Relaxed structures: Fd-3m LaRh2(100) on Pnma PtSi(011)

4 cells of LaRh2(100) on 3 of PtSi(011), with [011] along [100]; the film is strained by +4.0% and −3.5% in the plane and +0.0% along its normal. The learned potential PET-MAD placed the film on the substrate, for up to three pairs of terminations. DFT then relaxed up to 6 Å on each side of the interface, with the rest of the substrate held and the rest of the film rigid, and the same atoms of each slab alone.

The strained slab of Fd-3m LaRh2(100) alone (28 La and 56 Rh atoms), relaxed in r2SCAN+rVV10:
84
Lattice="5.6106 0 0 0 20.8254 0 0 0 25.6" pbc="T T F"
Rh 5.584 7.884 6.541
Rh 3.494 2.736 6.566
La 4.887 11.191 6.648
Rh 3.495 13.128 6.573
Rh 3.489 18.341 6.563
La 4.562 0.604 6.747
La 4.47 5.815 6.719
La 4.585 16.215 6.742
Rh 1.496 9.561 8.038
Rh 1.86 14.757 8.041
Rh 1.669 1.756 8.128
Rh 1.901 4.347 8.075
Rh 1.803 6.972 8.131
Rh 1.651 12.177 8.125
Rh 1.653 17.375 8.123
Rh 1.882 19.959 8.067
La 4.332 8.376 9.012
La 4.734 3.123 9.061
La 4.659 13.54 9.086
La 4.688 18.721 9.06
Rh 0.322 0.438 9.933
Rh 3.171 0.48 9.926
Rh 0.379 5.681 9.932
Rh 3.234 5.681 9.918
Rh 0.226 10.879 9.929
Rh 3.057 10.872 9.944
Rh 0.307 16.06 9.926
Rh 3.142 16.09 9.935
La 1.832 3.06 10.867
La 1.631 8.267 10.858
La 1.778 13.472 10.873
La 1.797 18.681 10.864
Rh 4.536 4.36 11.849
Rh 4.536 9.566 11.849
Rh 4.536 14.772 11.849
Rh 4.536 19.979 11.849
Rh 4.536 1.754 11.862
Rh 4.536 6.96 11.862
Rh 4.536 12.167 11.862
Rh 4.536 17.373 11.862
La 1.729 0.454 12.851
La 1.729 5.66 12.851
La 1.729 10.867 12.851
La 1.729 16.073 12.851
Rh 0.327 3.059 13.764
Rh 3.132 3.06 13.763
Rh 0.327 8.266 13.764
Rh 3.132 8.267 13.763
Rh 0.327 13.472 13.764
Rh 3.132 13.473 13.763
Rh 0.327 18.678 13.764
Rh 3.132 18.679 13.763
La 4.532 0.551 14.693
La 4.532 5.758 14.693
La 4.532 10.964 14.693
La 4.532 16.17 14.693
Rh 1.727 1.759 15.698
Rh 1.733 4.34 15.697
Rh 1.727 6.966 15.698
Rh 1.733 9.547 15.697
Rh 1.727 12.172 15.698
Rh 1.733 14.753 15.697
Rh 1.727 17.378 15.698
Rh 1.733 19.959 15.697
La 4.527 3.227 16.68
La 4.527 8.433 16.68
La 4.527 13.639 16.68
La 4.527 18.846 16.68
Rh 0.332 0.489 17.522
Rh 3.124 0.497 17.527
Rh 0.332 5.696 17.522
Rh 3.124 5.704 17.527
Rh 0.332 10.902 17.522
Rh 3.124 10.91 17.527
Rh 0.332 16.108 17.522
Rh 3.124 16.116 17.527
La 1.717 3.058 18.7
La 1.717 8.264 18.7
La 1.717 13.47 18.7
La 1.717 18.677 18.7
Rh 4.554 2.08 19.059
Rh 4.554 7.287 19.059
Rh 4.554 12.493 19.059
Rh 4.554 17.699 19.059

The interface (28 La, 48 Pt, 56 Rh and 48 Si atoms), relaxed in r2SCAN+rVV10:
180
Lattice="5.6106 0 0 0 20.8254 0 0 0 38.4" pbc="T T F"
Si 4.641 3.049 6.984
Si 3.775 6.523 6.989
Si 4.641 9.991 6.984
Si 3.775 13.465 6.989
Si 4.641 16.932 6.984
Si 3.775 20.407 6.989
Pt 2.801 1.65 7.797
Pt 5.607 5.12 7.801
Pt 2.801 8.592 7.797
Pt 5.607 12.062 7.801
Pt 2.801 15.534 7.797
Pt 5.607 19.004 7.801
Pt 5.565 1.035 8.035
Pt 2.845 4.506 8.031
Pt 5.565 7.977 8.035
Pt 2.845 11.448 8.031
Pt 5.565 14.919 8.035
Pt 2.845 18.39 8.031
Si 1.015 3.086 8.762
Si 1.785 6.558 8.766
Si 1.015 10.027 8.762
Si 1.785 13.499 8.766
Si 1.015 16.969 8.762
Si 1.785 20.441 8.766
Si 3.838 1.318 9.914
Si 4.578 4.788 9.917
Si 3.838 8.26 9.914
Si 4.578 11.73 9.917
Si 3.838 15.202 9.914
Si 4.578 18.672 9.917
Pt 2.805 3.368 10.784
Pt 5.609 6.839 10.786
Pt 2.805 10.31 10.784
Pt 5.609 13.781 10.786
Pt 2.805 17.251 10.784
Pt 5.609 20.723 10.786
Pt 0.022 2.785 11.048
Pt 2.782 6.256 11.046
Pt 0.022 9.727 11.048
Pt 2.782 13.198 11.046
Pt 0.022 16.669 11.048
Pt 2.782 20.14 11.046
Si 1.81 1.371 11.921
Si 0.995 4.842 11.921
Si 1.81 8.313 11.921
Si 0.995 11.784 11.921
Si 1.81 15.255 11.921
Si 0.995 18.725 11.921
Si 3.806 3.13 12.988
Si 4.617 6.613 13.009
Si 3.805 10.065 12.995
Si 4.609 13.543 12.99
Si 3.798 17.026 13.007
Si 4.61 20.478 12.997
Pt 2.819 5.185 13.812
Pt 5.594 15.598 13.815
Pt 5.58 1.731 13.879
Pt 2.834 12.143 13.878
Pt 5.558 8.66 13.956
Pt 2.856 19.073 13.954
Pt 2.786 1.13 14.059
Pt 2.761 8.056 14.053
Pt 0.018 11.543 14.058
Pt 0.042 18.47 14.054
Pt 0.001 4.609 14.165
Pt 2.802 15.021 14.164
Si 1.78 3.192 14.954
Si 0.977 6.655 15.043
Si 1.821 10.117 14.987
Si 1.023 13.604 14.957
Si 1.825 17.068 15.042
Si 0.983 20.531 14.988
Si 4.646 1.437 16.13
Si 3.843 4.872 16.142
Si 3.768 11.85 16.13
Si 4.574 15.285 16.144
Si 4.594 8.324 16.204
Si 3.818 18.738 16.204
Pt 2.796 0.011 16.721
Pt 2.781 6.87 16.702
Pt 0.006 10.422 16.717
Pt 0.022 17.285 16.704
Pt 5.6 3.486 17.011
Pt 2.813 13.9 17.006
Pt 2.774 2.911 17.087
Pt 0.029 13.322 17.091
Pt 2.777 9.782 17.201
Pt 0.024 20.196 17.201
Pt 0.031 6.354 17.289
Pt 2.772 16.766 17.285
Si 1.052 1.468 18.043
Si 1.76 11.884 18.041
Si 1.755 4.858 18.205
Si 0.892 8.611 18.191
Si 1.048 15.271 18.205
Si 1.907 19.021 18.19
La 3.858 1.176 19.419
La 4.572 11.566 19.422
La 3.615 7.422 19.476
La 4.793 17.834 19.479
Rh 1.378 2.984 19.836
Rh 1.422 13.394 19.835
Rh 1.794 10.706 20.049
Rh 1.016 0.295 20.053
Rh 1.278 5.732 20.254
Rh 1.511 16.139 20.259
Rh 0.925 8.306 20.462
Rh 1.865 18.713 20.461
La 4.281 4.314 20.829
La 4.12 14.718 20.815
La 4.124 9.503 21.736
La 4.261 19.924 21.731
Rh 2.681 1.756 22.035
Rh 5.499 1.897 21.976
Rh 0.116 12.168 22.038
Rh 2.909 12.312 21.975
Rh 5.402 6.799 22.229
Rh 3.001 17.211 22.229
Rh 2.613 6.913 22.282
Rh 0.177 17.328 22.283
La 1.373 4.286 22.966
La 1.42 14.699 22.966
La 1.351 9.629 23.234
La 1.428 20.039 23.234
Rh 4.16 3.091 23.983
Rh 4.246 13.504 23.984
Rh 4.188 0.498 24.053
Rh 4.132 5.617 24.119
Rh 4.213 10.912 24.054
Rh 4.271 16.031 24.119
Rh 4.154 8.224 24.159
Rh 4.246 18.637 24.158
La 1.395 1.759 25.084
La 1.395 6.965 25.084
La 1.395 12.172 25.084
La 1.395 17.378 25.084
Rh 2.798 4.365 25.996
Rh 5.604 4.364 25.998
Rh 2.798 9.572 25.996
Rh 5.604 9.571 25.998
Rh 2.798 14.778 25.996
Rh 5.604 14.777 25.998
Rh 2.798 19.984 25.996
Rh 5.604 19.983 25.998
La 4.198 1.759 26.954
La 4.198 6.965 26.954
La 4.198 12.172 26.954
La 4.198 17.378 26.954
Rh 1.394 0.436 27.931
Rh 1.395 3.077 27.922
Rh 1.394 5.642 27.931
Rh 1.395 8.283 27.922
Rh 1.394 10.849 27.931
Rh 1.395 13.489 27.922
Rh 1.394 16.055 27.931
Rh 1.395 18.696 27.922
La 4.196 4.361 28.927
La 4.196 9.568 28.927
La 4.196 14.774 28.927
La 4.196 19.98 28.927
Rh 0.079 1.761 29.825
Rh 2.711 1.759 29.827
Rh 0.079 6.967 29.825
Rh 2.711 6.966 29.827
Rh 0.079 12.174 29.825
Rh 2.711 12.172 29.827
Rh 0.079 17.38 29.825
Rh 2.711 17.378 29.827
La 1.387 4.37 31.067
La 1.387 9.577 31.067
La 1.387 14.783 31.067
La 1.387 19.989 31.067
Rh 4.2 0.434 31.512
Rh 4.201 3.071 31.52
Rh 4.2 5.641 31.512
Rh 4.201 8.277 31.52
Rh 4.2 10.847 31.512
Rh 4.201 13.483 31.52
Rh 4.2 16.053 31.512
Rh 4.201 18.69 31.52

The strained slab of Fd-3m LaRh2(100) alone (28 La and 56 Rh atoms), relaxed in r2SCAN+rVV10:
84
Lattice="5.6106 0 0 0 20.8254 0 0 0 25.6" pbc="T T F"
La 3.02 1.683 6.586
La 3.059 7.059 6.609
La 5.353 12.123 6.614
La 5.351 17.497 6.612
Rh 1.249 0.419 7.834
Rh 1.39 3.136 7.802
Rh 1.38 5.645 7.792
Rh 1.252 8.341 7.824
Rh 1.548 10.839 7.818
Rh 1.422 13.538 7.802
Rh 1.385 16.049 7.798
Rh 1.584 18.741 7.814
La 4.218 4.371 8.747
La 4.205 9.586 8.826
La 4.179 14.8 8.756
La 4.197 20.004 8.831
Rh 2.716 1.753 9.697
Rh 5.52 1.808 9.696
Rh 2.73 6.99 9.701
Rh 5.526 6.957 9.687
Rh 0.067 12.179 9.702
Rh 2.881 12.213 9.689
Rh 0.066 17.415 9.704
Rh 2.876 17.367 9.693
La 1.363 4.376 10.667
La 1.399 9.585 10.688
La 1.423 14.792 10.67
La 1.394 19.995 10.695
Rh 4.183 0.467 11.577
Rh 4.138 3.092 11.563
Rh 4.157 5.662 11.565
Rh 4.181 8.287 11.576
Rh 4.226 10.878 11.575
Rh 4.25 13.503 11.569
Rh 4.254 16.077 11.564
Rh 4.217 18.701 11.58
La 1.397 1.772 12.599
La 1.397 6.978 12.599
La 1.397 12.185 12.599
La 1.397 17.391 12.599
Rh 2.8 4.378 13.511
Rh 5.606 4.378 13.512
Rh 2.8 9.585 13.511
Rh 5.606 9.584 13.512
Rh 2.8 14.791 13.511
Rh 5.606 14.79 13.512
Rh 2.8 19.997 13.511
Rh 5.606 19.997 13.512
La 4.2 1.772 14.469
La 4.2 6.978 14.469
La 4.2 12.185 14.469
La 4.2 17.391 14.469
Rh 1.396 0.449 15.446
Rh 1.397 3.09 15.437
Rh 1.396 5.655 15.446
Rh 1.397 8.296 15.437
Rh 1.396 10.862 15.446
Rh 1.397 13.502 15.437
Rh 1.396 16.068 15.446
Rh 1.397 18.709 15.437
La 4.198 4.374 16.442
La 4.198 9.581 16.442
La 4.198 14.787 16.442
La 4.198 19.993 16.442
Rh 0.08 1.774 17.34
Rh 2.712 1.772 17.342
Rh 0.08 6.98 17.34
Rh 2.712 6.979 17.342
Rh 0.08 12.187 17.34
Rh 2.712 12.185 17.342
Rh 0.08 17.393 17.34
Rh 2.712 17.391 17.342
La 1.389 4.383 18.581
La 1.389 9.59 18.581
La 1.389 14.796 18.581
La 1.389 20.002 18.581
Rh 4.202 0.447 19.027
Rh 4.202 3.084 19.034
Rh 4.202 5.654 19.027
Rh 4.202 8.29 19.034
Rh 4.202 10.86 19.027
Rh 4.202 13.496 19.034
Rh 4.202 16.066 19.027
Rh 4.202 18.703 19.034

The interface (28 La, 48 Pt, 56 Rh and 48 Si atoms), relaxed in r2SCAN+rVV10:
180
Lattice="5.6106 0 0 0 20.8254 0 0 0 38.4" pbc="T T F"
Si 4.641 3.049 6.598
Si 3.775 6.523 6.603
Si 4.641 9.991 6.598
Si 3.775 13.465 6.603
Si 4.641 16.932 6.598
Si 3.775 20.407 6.603
Pt 2.801 1.65 7.412
Pt 5.607 5.12 7.415
Pt 2.801 8.592 7.412
Pt 5.607 12.062 7.415
Pt 2.801 15.534 7.412
Pt 5.607 19.004 7.415
Pt 5.565 1.035 7.649
Pt 2.845 4.506 7.645
Pt 5.565 7.977 7.649
Pt 2.845 11.448 7.645
Pt 5.565 14.919 7.649
Pt 2.845 18.39 7.645
Si 1.015 3.086 8.376
Si 1.785 6.558 8.38
Si 1.015 10.027 8.376
Si 1.785 13.499 8.38
Si 1.015 16.969 8.376
Si 1.785 20.441 8.38
Si 3.838 1.318 9.528
Si 4.578 4.788 9.531
Si 3.838 8.26 9.528
Si 4.578 11.73 9.531
Si 3.838 15.202 9.528
Si 4.578 18.672 9.531
Pt 2.805 3.368 10.398
Pt 5.609 6.839 10.4
Pt 2.805 10.31 10.398
Pt 5.609 13.781 10.4
Pt 2.805 17.251 10.398
Pt 5.609 20.723 10.4
Pt 0.022 2.785 10.662
Pt 2.782 6.256 10.66
Pt 0.022 9.727 10.662
Pt 2.782 13.198 10.66
Pt 0.022 16.669 10.662
Pt 2.782 20.14 10.66
Si 1.81 1.371 11.535
Si 0.995 4.842 11.535
Si 1.81 8.313 11.535
Si 0.995 11.784 11.535
Si 1.81 15.255 11.535
Si 0.995 18.725 11.535
Si 3.823 3.119 12.595
Si 4.606 6.62 12.599
Si 3.801 10.075 12.611
Si 4.592 13.532 12.597
Si 3.81 17.032 12.597
Si 4.615 20.489 12.613
Pt 2.829 5.198 13.421
Pt 5.588 15.611 13.423
Pt 5.574 1.705 13.514
Pt 5.572 8.675 13.496
Pt 2.841 12.117 13.514
Pt 2.843 19.087 13.491
Pt 2.78 1.123 13.702
Pt 0.009 4.601 13.709
Pt 2.784 8.083 13.727
Pt 0.025 11.535 13.701
Pt 2.796 15.014 13.708
Pt 0.021 18.497 13.729
Si 1.787 3.186 14.538
Si 1.023 6.666 14.546
Si 1.018 13.598 14.537
Si 1.783 17.08 14.546
Si 1.759 10.118 14.661
Si 1.046 20.531 14.662
Si 3.771 4.918 15.695
Si 4.646 15.332 15.696
Si 4.649 1.397 15.81
Si 4.535 8.406 15.794
Si 3.768 11.81 15.81
Si 3.882 18.818 15.79
Pt 0.021 3.524 16.432
Pt 2.785 13.938 16.431
Pt 2.732 6.977 16.459
Pt 0.074 17.391 16.46
Pt 2.837 0.001 16.555
Pt 2.855 2.861 16.627
Pt 5.544 6.33 16.635
Pt 5.581 10.417 16.557
Pt 5.562 13.274 16.625
Pt 2.872 16.745 16.635
Pt 2.732 9.84 16.866
Pt 0.075 20.254 16.868
Si 1.761 4.923 17.477
Si 1.045 15.337 17.477
Si 1.027 1.594 17.563
Si 0.927 8.307 17.57
Si 1.784 12.009 17.56
Si 1.88 18.719 17.573
Rh 1.409 3.447 19.18
Rh 1.448 6.384 19.184
Rh 1.382 13.861 19.181
Rh 1.352 16.797 19.185
La 4.325 4.904 19.536
La 4.079 15.314 19.533
Rh 1.534 8.902 19.632
Rh 1.243 19.315 19.626
Rh 1.26 0.922 19.678
Rh 1.516 11.334 19.668
La 4.358 10.177 19.878
La 4.03 20.601 19.873
Rh 2.797 2.401 21.204
Rh 5.491 2.411 21.231
Rh 2.92 7.438 21.196
Rh 5.599 7.476 21.219
Rh 2.904 12.816 21.232
Rh 5.599 12.807 21.202
Rh 5.48 17.847 21.192
Rh 2.804 17.896 21.219
La 1.42 4.933 21.956
La 1.365 15.344 21.952
La 1.463 10.121 22.345
La 1.319 20.532 22.342
Rh 4.145 1.016 23.04
Rh 4.245 8.846 23.039
Rh 4.247 11.428 23.041
Rh 4.167 19.259 23.039
Rh 4.174 3.666 23.09
Rh 4.221 6.203 23.086
Rh 4.233 14.079 23.084
Rh 4.169 16.614 23.081
La 1.38 2.402 24.073
La 1.407 7.44 24.079
La 1.405 12.816 24.072
La 1.379 17.851 24.077
Rh 2.794 4.934 25.008
Rh 5.6 4.933 25.009
Rh 2.794 10.14 25.008
Rh 5.6 10.139 25.009
Rh 2.794 15.347 25.008
Rh 5.6 15.346 25.009
Rh 2.794 20.553 25.008
Rh 5.6 20.552 25.009
La 4.196 2.327 25.921
La 4.196 7.534 25.921
La 4.196 12.74 25.921
La 4.196 17.946 25.921
Rh 1.38 3.607 26.909
Rh 1.38 8.813 26.909
Rh 1.38 14.019 26.909
Rh 1.38 19.226 26.909
Rh 1.43 1.005 26.954
Rh 1.43 6.211 26.954
Rh 1.43 11.417 26.954
Rh 1.43 16.624 26.954
La 4.277 4.927 27.873
La 4.277 10.133 27.873
La 4.277 15.339 27.873
La 4.277 20.546 27.873
Rh 5.543 2.264 28.79
Rh 5.543 7.47 28.79
Rh 5.543 12.676 28.79
Rh 5.543 17.883 28.79
Rh 2.729 2.355 28.899
Rh 2.729 7.561 28.899
Rh 2.729 12.768 28.899
Rh 2.729 17.974 28.899
La 1.527 4.811 29.73
La 1.527 10.018 29.73
La 1.527 15.224 29.73
La 1.527 20.43 29.73
Rh 4.093 0.927 30.682
Rh 4.093 6.134 30.682
Rh 4.093 11.34 30.682
Rh 4.093 16.547 30.682
Rh 4.361 3.624 30.793
Rh 4.361 8.83 30.793
Rh 4.361 14.037 30.793
Rh 4.361 19.243 30.793
La 0.407 2.159 31.839
La 0.407 7.365 31.839
La 0.407 12.572 31.839
La 0.407 17.778 31.839

The strained slab of Fd-3m LaRh2(100) alone (28 La and 56 Rh atoms), relaxed in r2SCAN+rVV10:
84
Lattice="5.6106 0 0 0 20.8254 0 0 0 25.6" pbc="T T F"
Rh 1.391 1.001 6.641
Rh 1.389 3.647 6.638
Rh 1.391 6.207 6.641
Rh 1.389 8.854 6.638
Rh 1.391 11.414 6.641
Rh 1.389 14.06 6.638
Rh 1.391 16.62 6.641
Rh 1.389 19.266 6.638
La 4.191 4.931 7.05
La 4.191 10.138 7.05
La 4.191 15.344 7.05
La 4.191 20.55 7.05
Rh 2.855 2.329 8.358
Rh 5.536 2.325 8.357
Rh 2.855 7.535 8.358
Rh 5.536 7.532 8.357
Rh 2.855 12.742 8.358
Rh 5.536 12.738 8.357
Rh 2.855 17.948 8.358
Rh 5.536 17.944 8.357
La 1.388 4.927 9.236
La 1.388 10.134 9.236
La 1.388 15.34 9.236
La 1.388 20.546 9.236
Rh 4.192 0.987 10.183
Rh 4.199 3.662 10.189
Rh 4.192 6.193 10.183
Rh 4.199 8.869 10.189
Rh 4.192 11.4 10.183
Rh 4.199 14.075 10.189
Rh 4.192 16.606 10.183
Rh 4.199 19.281 10.189
La 1.389 2.32 11.205
La 1.389 7.527 11.205
La 1.389 12.733 11.205
La 1.389 17.939 11.205
Rh 2.792 4.933 12.144
Rh 5.598 4.932 12.146
Rh 2.792 10.139 12.144
Rh 5.598 10.139 12.146
Rh 2.792 15.346 12.144
Rh 5.598 15.345 12.146
Rh 2.792 20.552 12.144
Rh 5.598 20.551 12.146
La 4.194 2.326 13.057
La 4.194 7.533 13.057
La 4.194 12.739 13.057
La 4.194 17.945 13.057
Rh 1.378 3.606 14.045
Rh 1.378 8.812 14.045
Rh 1.378 14.019 14.045
Rh 1.378 19.225 14.045
Rh 1.428 1.004 14.091
Rh 1.428 6.21 14.091
Rh 1.428 11.416 14.091
Rh 1.428 16.623 14.091
La 4.275 4.926 15.009
La 4.275 10.132 15.009
La 4.275 15.339 15.009
La 4.275 20.545 15.009
Rh 5.542 2.263 15.926
Rh 5.542 7.469 15.926
Rh 5.542 12.675 15.926
Rh 5.542 17.882 15.926
Rh 2.728 2.354 16.035
Rh 2.728 7.561 16.035
Rh 2.728 12.767 16.035
Rh 2.728 17.973 16.035
La 1.525 4.811 16.866
La 1.525 10.017 16.866
La 1.525 15.223 16.866
La 1.525 20.43 16.866
Rh 4.092 0.927 17.819
Rh 4.092 6.133 17.819
Rh 4.092 11.339 17.819
Rh 4.092 16.546 17.819
Rh 4.36 3.623 17.93
Rh 4.36 8.829 17.93
Rh 4.36 14.036 17.93
Rh 4.36 19.242 17.93
La 0.405 2.158 18.975
La 0.405 7.364 18.975
La 0.405 12.571 18.975
La 0.405 17.777 18.975
